Relaxed surfaces of Hg2SnPd5 (P4/mmm)

Miller indices refer to the conventional cell with roughly a = 4.1 Å, c = 7.8 Å. A slab's termination, or an adsorbate's site, needn't be the most stable one. Unless it was free, the lattice is the bulk crystal's, which may come from another functional.

A (112) slab (8 Hg, 20 Pd and 4 Sn atoms), relaxed in r2SCAN:
32
Lattice="5.8842 0 0 0 9.7214 0 0 0 21.3864" pbc="T T F"
Hg 0 6.161 6.884
Hg 2.942 6.167 6.993
Pd 1.479 3.648 7.243
Pd 4.405 3.648 7.243
Pd 0 1.266 7.276
Sn 2.942 1.257 7.285
Pd 1.466 8.607 7.321
Pd 4.419 8.607 7.321
Hg 0 4.415 9.493
Hg 2.942 4.386 9.499
Pd 1.471 6.838 9.515
Pd 4.413 6.838 9.515
Pd 1.46 1.889 9.55
Pd 4.424 1.889 9.55
Sn 0 9.244 9.569
Pd 2.942 9.219 9.591
Pd 1.482 5.088 11.836
Pd 4.402 5.088 11.836
Pd 0 7.48 11.795
Sn 2.942 7.455 11.817
Pd 1.471 0.14 11.871
Pd 4.413 0.14 11.871
Hg 0 2.591 11.888
Hg 2.942 2.562 11.894
Pd 1.463 3.33 14.144
Pd 4.421 3.33 14.144
Sn 0 5.72 14.102
Pd 2.942 5.711 14.11
Pd 1.477 8.092 14.065
Pd 4.408 8.092 14.065
Hg 0 0.811 14.394
Hg 2.942 0.816 14.503

A (112) slab with H added as an adsorbate (1 H, 16 Hg, 40 Pd and 8 Sn atoms), relaxed in r2SCAN with the first 32 atoms held:
65
Lattice="5.8842 9.7214 0 -5.8842 9.7214 0 0 0 21.3864" pbc="T T F"
Hg 0 6.161 5.634
Hg 0 15.883 5.634
Hg -2.942 6.167 5.743
Hg 2.942 6.167 5.743
Pd 0 1.266 6.026
Pd -1.479 3.648 5.993
Pd 1.479 3.648 5.993
Sn -2.942 10.979 6.035
Pd 0 10.988 6.026
Sn 2.942 10.979 6.035
Pd -1.479 13.369 5.993
Pd 1.479 13.369 5.993
Pd -4.419 8.607 6.071
Pd -1.466 8.607 6.071
Pd 1.466 8.607 6.071
Pd 4.419 8.607 6.071
Hg 0 4.415 8.243
Hg -2.942 14.108 8.249
Hg 0 14.137 8.243
Hg 2.942 14.108 8.249
Pd -1.471 6.838 8.265
Pd 1.471 6.838 8.265
Pd -2.942 9.219 8.341
Sn 0 9.244 8.319
Pd 2.942 9.219 8.341
Pd -4.424 11.61 8.3
Pd -1.46 11.61 8.3
Pd 1.46 11.61 8.3
Pd 4.424 11.61 8.3
Pd -1.471 16.559 8.265
Pd 1.471 16.559 8.265
Sn 0 18.966 8.319
Hg 0 2.595 10.638
Pd -1.49 5.086 10.594
Pd 1.476 5.094 10.587
Sn -2.942 7.467 10.588
Pd -0.015 7.485 10.558
Sn 2.942 7.46 10.574
Pd -4.417 9.866 10.628
Pd -1.467 9.866 10.628
Pd 1.468 9.86 10.624
Pd 4.416 9.86 10.624
Hg -2.942 12.286 10.647
Hg 0 12.316 10.638
Hg 2.942 12.278 10.646
Pd -1.476 14.816 10.587
Pd 1.49 14.807 10.594
Pd 0.015 17.206 10.558
Pd 1.472 8.102 12.83
Pd 4.412 8.102 12.83
Pd -1.477 3.332 12.895
Pd 1.463 3.343 12.897
Pd -2.942 5.729 12.93
Sn -0.001 5.728 12.86
Pd 2.942 5.724 12.854
Pd -4.391 8.094 12.891
Pd -1.493 8.094 12.891
Pd -1.463 13.064 12.897
Pd 1.477 13.053 12.895
Sn 0.001 15.45 12.86
Hg 0.002 0.806 13.146
Hg -0.002 10.527 13.146
Hg 2.942 10.539 13.286
Hg -2.942 10.581 13.282
H -2.942 7.356 13.767

A (112) slab with H added as an adsorbate (1 H, 16 Hg, 40 Pd and 8 Sn atoms), relaxed in r2SCAN with the first 32 atoms held:
65
Lattice="5.8842 9.7214 0 -5.8842 9.7214 0 0 0 21.3864" pbc="T T F"
Hg 0 6.161 5.634
Hg 0 15.883 5.634
Hg -2.942 6.167 5.743
Hg 2.942 6.167 5.743
Pd 0 1.266 6.026
Pd -1.479 3.648 5.993
Pd 1.479 3.648 5.993
Sn -2.942 10.979 6.035
Pd 0 10.988 6.026
Sn 2.942 10.979 6.035
Pd -1.479 13.369 5.993
Pd 1.479 13.369 5.993
Pd -4.419 8.607 6.071
Pd -1.466 8.607 6.071
Pd 1.466 8.607 6.071
Pd 4.419 8.607 6.071
Hg 0 4.415 8.243
Hg -2.942 14.108 8.249
Hg 0 14.137 8.243
Hg 2.942 14.108 8.249
Pd -1.471 6.838 8.265
Pd 1.471 6.838 8.265
Pd -2.942 9.219 8.341
Sn 0 9.244 8.319
Pd 2.942 9.219 8.341
Pd -4.424 11.61 8.3
Pd -1.46 11.61 8.3
Pd 1.46 11.61 8.3
Pd 4.424 11.61 8.3
Pd -1.471 16.559 8.265
Pd 1.471 16.559 8.265
Sn 0 18.966 8.319
Pd -0.002 7.482 10.545
Pd 0.002 17.204 10.545
Hg 0.004 2.593 10.64
Pd -1.478 5.087 10.588
Pd 1.487 5.098 10.602
Sn -2.942 7.456 10.576
Sn 2.942 7.466 10.564
Pd -4.416 9.865 10.627
Pd -1.469 9.865 10.627
Pd 1.469 9.863 10.616
Pd 4.415 9.863 10.616
Hg -2.942 12.276 10.647
Hg -0.004 12.315 10.64
Hg 2.942 12.281 10.641
Pd -1.487 14.819 10.602
Pd 1.478 14.808 10.588
Pd -4.409 8.096 12.827
Pd -1.475 8.096 12.827
Pd 1.475 8.096 12.811
Pd 4.409 8.096 12.811
Pd -1.464 3.327 12.89
Pd 1.445 3.32 12.939
Pd -2.942 5.715 12.861
Sn -0.025 5.733 12.863
Pd 2.942 5.748 12.933
Pd -1.445 13.042 12.939
Pd 1.464 13.048 12.89
Sn 0.025 15.455 12.863
Hg -0.009 0.812 13.16
Hg 0.009 10.533 13.16
Hg -2.942 10.505 13.269
Hg 2.942 10.532 13.27
H -2.942 13.783 13.581

A (112) slab with H added as an adsorbate (1 H, 16 Hg, 40 Pd and 8 Sn atoms), relaxed in r2SCAN with the first 32 atoms held:
65
Lattice="5.8842 9.7214 0 -5.8842 9.7214 0 0 0 21.3864" pbc="T T F"
Hg 0 6.161 5.634
Hg 0 15.883 5.634
Hg -2.942 6.167 5.743
Hg 2.942 6.167 5.743
Pd 0 1.266 6.026
Pd -1.479 3.648 5.993
Pd 1.479 3.648 5.993
Sn -2.942 10.979 6.035
Pd 0 10.988 6.026
Sn 2.942 10.979 6.035
Pd -1.479 13.369 5.993
Pd 1.479 13.369 5.993
Pd -4.419 8.607 6.071
Pd -1.466 8.607 6.071
Pd 1.466 8.607 6.071
Pd 4.419 8.607 6.071
Hg 0 4.415 8.243
Hg -2.942 14.108 8.249
Hg 0 14.137 8.243
Hg 2.942 14.108 8.249
Pd -1.471 6.838 8.265
Pd 1.471 6.838 8.265
Pd -2.942 9.219 8.341
Sn 0 9.244 8.319
Pd 2.942 9.219 8.341
Pd -4.424 11.61 8.3
Pd -1.46 11.61 8.3
Pd 1.46 11.61 8.3
Pd 4.424 11.61 8.3
Pd -1.471 16.559 8.265
Pd 1.471 16.559 8.265
Sn 0 18.966 8.319
Pd 0 7.487 10.542
Pd 0 17.204 10.538
Hg 0 2.6 10.646
Pd -1.481 5.086 10.585
Pd 1.481 5.085 10.585
Sn -2.934 7.46 10.563
Sn 2.934 7.46 10.563
Pd -4.408 9.86 10.619
Pd -1.468 9.873 10.618
Pd 1.467 9.873 10.618
Pd 4.408 9.86 10.619
Hg 0 12.321 10.637
Pd -1.484 14.817 10.597
Pd 1.483 14.817 10.597
Hg -2.954 12.29 10.662
Hg 2.954 12.29 10.662
Sn 0 5.753 12.844
Pd -4.399 8.058 12.816
Pd -1.473 8.106 12.814
Pd 1.473 8.106 12.814
Pd 4.399 8.057 12.816
Pd -2.922 5.708 12.858
Pd 2.921 5.708 12.858
Pd -1.48 13.055 12.896
Pd 1.479 13.055 12.896
Sn 0 15.427 12.866
Pd -1.437 3.322 12.976
Pd 1.437 3.322 12.977
Hg 0 0.691 13.098
Hg 0 10.548 13.146
Hg -2.936 10.521 13.287
Hg 2.937 10.521 13.287
H 0 2.824 13.856

A (112) slab with S added as an adsorbate (16 Hg, 40 Pd, 1 S and 8 Sn atoms), relaxed in r2SCAN with the first 32 atoms held:
65
Lattice="5.8842 9.7214 0 -5.8842 9.7214 0 0 0 21.3864" pbc="T T F"
Hg 0 6.161 5.634
Hg 0 15.883 5.634
Hg -2.942 6.167 5.743
Hg 2.942 6.167 5.743
Pd 0 1.266 6.026
Pd -1.479 3.648 5.993
Pd 1.479 3.648 5.993
Sn -2.942 10.979 6.035
Pd 0 10.988 6.026
Sn 2.942 10.979 6.035
Pd -1.479 13.369 5.993
Pd 1.479 13.369 5.993
Pd -4.419 8.607 6.071
Pd -1.466 8.607 6.071
Pd 1.466 8.607 6.071
Pd 4.419 8.607 6.071
Hg 0 4.415 8.243
Hg -2.942 14.108 8.249
Hg 0 14.137 8.243
Hg 2.942 14.108 8.249
Pd -1.471 6.838 8.265
Pd 1.471 6.838 8.265
Pd -2.942 9.219 8.341
Sn 0 9.244 8.319
Pd 2.942 9.219 8.341
Pd -4.424 11.61 8.3
Pd -1.46 11.61 8.3
Pd 1.46 11.61 8.3
Pd 4.424 11.61 8.3
Pd -1.471 16.559 8.265
Pd 1.471 16.559 8.265
Sn 0 18.966 8.319
Pd -0.01 7.489 10.542
Sn 2.942 7.486 10.549
Pd 0.01 17.211 10.542
Hg 0.005 2.599 10.644
Pd -1.482 5.082 10.577
Pd 1.487 5.107 10.626
Sn -2.942 7.468 10.563
Pd -4.411 9.881 10.625
Pd -1.473 9.881 10.625
Pd 1.461 9.87 10.622
Pd 4.423 9.87 10.622
Hg -0.005 12.321 10.644
Hg 2.942 12.272 10.632
Pd -1.487 14.828 10.626
Pd 1.482 14.803 10.577
Hg -2.942 12.294 10.674
Pd -2.942 5.734 12.848
Sn -0.097 5.769 12.85
Pd -4.407 8.121 12.827
Pd -1.478 8.121 12.827
Pd 1.47 8.1 12.807
Pd 4.415 8.1 12.807
Sn 0.097 15.49 12.85
Pd -1.494 3.327 12.882
Pd 1.494 13.048 12.882
Pd 1.385 3.348 12.96
Pd 2.942 5.774 12.958
Pd -1.385 13.069 12.96
Hg -0.013 0.806 13.163
Hg 0.013 10.528 13.163
Hg -2.942 10.462 13.281
Hg 2.942 10.532 13.275
S -2.942 13.803 14.494

A (112) slab with S added as an adsorbate (16 Hg, 40 Pd, 1 S and 8 Sn atoms), relaxed in r2SCAN with the first 32 atoms held:
65
Lattice="5.8842 9.7214 0 -5.8842 9.7214 0 0 0 21.3864" pbc="T T F"
Hg 0 6.161 5.634
Hg 0 15.883 5.634
Hg -2.942 6.167 5.743
Hg 2.942 6.167 5.743
Pd 0 1.266 6.026
Pd -1.479 3.648 5.993
Pd 1.479 3.648 5.993
Sn -2.942 10.979 6.035
Pd 0 10.988 6.026
Sn 2.942 10.979 6.035
Pd -1.479 13.369 5.993
Pd 1.479 13.369 5.993
Pd -4.419 8.607 6.071
Pd -1.466 8.607 6.071
Pd 1.466 8.607 6.071
Pd 4.419 8.607 6.071
Hg 0 4.415 8.243
Hg -2.942 14.108 8.249
Hg 0 14.137 8.243
Hg 2.942 14.108 8.249
Pd -1.471 6.838 8.265
Pd 1.471 6.838 8.265
Pd -2.942 9.219 8.341
Sn 0 9.244 8.319
Pd 2.942 9.219 8.341
Pd -4.424 11.61 8.3
Pd -1.46 11.61 8.3
Pd 1.46 11.61 8.3
Pd 4.424 11.61 8.3
Pd -1.471 16.559 8.265
Pd 1.471 16.559 8.265
Sn 0 18.966 8.319
Hg -0.002 2.586 10.641
Pd -1.48 5.083 10.566
Pd 1.501 5.089 10.605
Sn -2.942 7.462 10.571
Pd 0.015 7.475 10.566
Sn 2.942 7.466 10.61
Pd 1.469 9.842 10.626
Pd 4.416 9.842 10.626
Pd -4.42 9.859 10.621
Pd -1.464 9.859 10.621
Hg -2.942 12.28 10.641
Hg 0.002 12.308 10.641
Hg 2.942 12.266 10.639
Pd -1.501 14.81 10.605
Pd 1.48 14.804 10.566
Pd -0.015 17.197 10.566
Pd -2.942 5.709 12.837
Sn -0.049 5.69 12.84
Pd -4.395 8.099 12.823
Pd -1.49 8.099 12.823
Sn 0.049 15.411 12.84
Pd -1.472 3.325 12.896
Pd 1.478 3.325 12.89
Pd 1.419 8.053 12.921
Pd 4.466 8.053 12.921
Pd -1.478 13.047 12.89
Pd 1.472 13.046 12.896
Pd 2.942 5.707 13.004
Hg -0.008 0.794 13.147
Hg 0.008 10.516 13.147
Hg -2.942 10.545 13.285
Hg 2.942 10.632 13.33
S 2.942 7.457 14.578

A (112) slab with S added as an adsorbate (16 Hg, 40 Pd, 1 S and 8 Sn atoms), relaxed in r2SCAN with the first 32 atoms held:
65
Lattice="5.8842 9.7214 0 -5.8842 9.7214 0 0 0 21.3864" pbc="T T F"
Hg 0 6.161 5.634
Hg 0 15.883 5.634
Hg -2.942 6.167 5.743
Hg 2.942 6.167 5.743
Pd 0 1.266 6.026
Pd -1.479 3.648 5.993
Pd 1.479 3.648 5.993
Sn -2.942 10.979 6.035
Pd 0 10.988 6.026
Sn 2.942 10.979 6.035
Pd -1.479 13.369 5.993
Pd 1.479 13.369 5.993
Pd -4.419 8.607 6.071
Pd -1.466 8.607 6.071
Pd 1.466 8.607 6.071
Pd 4.419 8.607 6.071
Hg 0 4.415 8.243
Hg -2.942 14.108 8.249
Hg 0 14.137 8.243
Hg 2.942 14.108 8.249
Pd -1.471 6.838 8.265
Pd 1.471 6.838 8.265
Pd -2.942 9.219 8.341
Sn 0 9.244 8.319
Pd 2.942 9.219 8.341
Pd -4.424 11.61 8.3
Pd -1.46 11.61 8.3
Pd 1.46 11.61 8.3
Pd 4.424 11.61 8.3
Pd -1.471 16.559 8.265
Pd 1.471 16.559 8.265
Sn 0 18.966 8.319
Pd 0.004 17.199 10.548
Hg -0.009 2.604 10.646
Pd 1.496 5.077 10.568
Sn -2.941 7.463 10.597
Pd -0.009 7.471 10.565
Sn 2.938 7.463 10.576
Pd -1.474 9.848 10.63
Pd -4.425 9.87 10.619
Pd 1.462 9.859 10.615
Pd 4.41 9.862 10.617
Hg -2.935 12.268 10.634
Hg -0.002 12.309 10.627
Hg 2.943 12.291 10.645
Pd -1.474 14.805 10.571
Pd 1.477 14.806 10.589
Pd -1.48 5.123 10.673
Pd -4.451 8.127 12.832
Pd 1.476 8.09 12.816
Pd 4.403 8.103 12.821
Pd -1.48 3.341 12.903
Pd 1.497 3.28 12.903
Pd -3.121 5.677 12.938
Sn 0.168 5.653 12.9
Pd 2.967 5.705 12.853
Pd -1.533 8.159 12.869
Pd -1.458 13.04 12.891
Pd 1.445 12.991 12.892
Sn -0.034 15.432 12.853
Hg -0.013 10.518 13.124
Hg -0.027 0.83 13.156
Hg 2.93 10.533 13.293
Hg -2.962 10.561 13.302
S -1.599 6.445 14.507
